Relaxed crystal structures

NaMn(SO4)F (C2/c), relaxed in r2SCAN:
{"group": "C2/c", "cell": {"a": 6.724, "b": 8.77, "c": 7.332, "beta": 113.65}, "sites": [["Na", "4e", 0, 0.3379, 0.25], ["Mn", "4a", 0, 0, 0], ["S", "4e", 0, 0.679, 0.25], ["O", "8f", 0.1081, 0.2237, 0.6509], ["O", "8f", 0.1606, 0.4212, 0.901], ["F", "4e", 0, 0.092, 0.25]]}

Na2Mn(SO4)F2 (C2/c), relaxed in r2SCAN:
{"group": "C2/c", "cell": {"a": 11.956, "b": 4.742, "c": 9.205, "beta": 112.96}, "sites": [["Na", "8f", 0.2478, 0.035, 0.3707], ["Mn", "4a", 0, 0, 0], ["S", "4e", 0, 0.4962, 0.25], ["O", "8f", 0.0728, 0.3225, 0.6894], ["O", "8f", 0.082, 0.3121, 0.3778], ["F", "8f", 0.1761, 0.1087, 0.094]]}

Na2Mn(SO4)F2 (P-1), relaxed in r2SCAN:
{"group": "P-1", "cell": {"a": 5.49, "b": 6.556, "c": 6.747, "alpha": 92.54, "beta": 87.84, "gamma": 91.35}, "sites": [["Na", "2i", 0.7692, 0.4943, 0.3931], ["Na", "2i", 0.737, 0.9864, 0.3818], ["Mn", "2i", 0.2807, 0.2436, 0.1922], ["S", "2i", 0.1995, 0.7424, 0.1054], ["O", "2i", 0.6741, 0.3006, 0.0891], ["O", "2i", 1.0624, 0.2131, -0.0788], ["O", "2i", 0.2107, 0.5632, 0.2301], ["O", "2i", 0.3216, 0.9204, 0.2054], ["F", "2i", 0.4774, 0.2582, 0.4523], ["F", "2i", 1.0164, 0.2268, 0.4184]]}

Na2Mn(SO4)F2 (C2221), relaxed in r2SCAN:
{"group": "C222_1", "cell": {"a": 4.348, "b": 12.567, "c": 8.793}, "sites": [["Na", "8c", 0.2045, 0.2215, 0.1123], ["Mn", "4b", 0, 0.92, 0.25], ["S", "4a", 0.4879, 0, 0], ["O", "8c", 0.1861, 0.4121, 0.0542], ["O", "8c", 0.2124, 0.4624, 0.6262], ["F", "8c", 0.205, 0.2152, 0.8559]]}

Na2Mn(SO4)F2 (P-1), relaxed in r2SCAN:
{"group": "P-1", "cell": {"a": 7.308, "b": 5.472, "c": 6.715, "alpha": 83.36, "beta": 93.99, "gamma": 104.5}, "sites": [["Na", "2i", 0.7303, 0.4769, 0.2267], ["Na", "2i", 0.2941, 0.0609, 0.5108], ["Mn", "1a", 0, 0, 0], ["Mn", "1d", 0.5, 0, 0], ["S", "2i", 0.1813, 0.5445, 0.2493], ["O", "2i", 0.032, 0.3201, 0.1924], ["O", "2i", 0.2684, 0.4834, 0.4457], ["O", "2i", 0.3265, 0.6181, 0.0955], ["O", "2i", 0.0917, 0.7603, 0.2593], ["F", "2i", 0.2573, 0.1206, 0.8712], ["F", "2i", 0.5079, 0.1174, 0.281]]}

Na2Mn(SO4)F2 (P-1), relaxed in r2SCAN:
{"group": "P-1", "cell": {"a": 5.591, "b": 6.473, "c": 7.288, "alpha": 90.16, "beta": 105.77, "gamma": 96.06}, "sites": [["Na", "2i", 0.0669, 0.543, 0.2498], ["Na", "2i", 0.4948, 0.2517, 0.9112], ["Mn", "1a", 0, 0, 0], ["Mn", "1b", 0, 0, 0.5], ["S", "2i", 0.4664, 0.2423, 0.3227], ["O", "2i", 0.2733, 0.2408, 0.4279], ["O", "2i", 0.2839, 0.7745, 0.5439], ["O", "2i", 0.3989, 0.0639, 0.1807], ["O", "2i", 0.4713, 0.4359, 0.2174], ["F", "2i", 0.1015, 0.7125, 0.966], ["F", "2i", 0.1061, 0.1416, 0.7668]]}
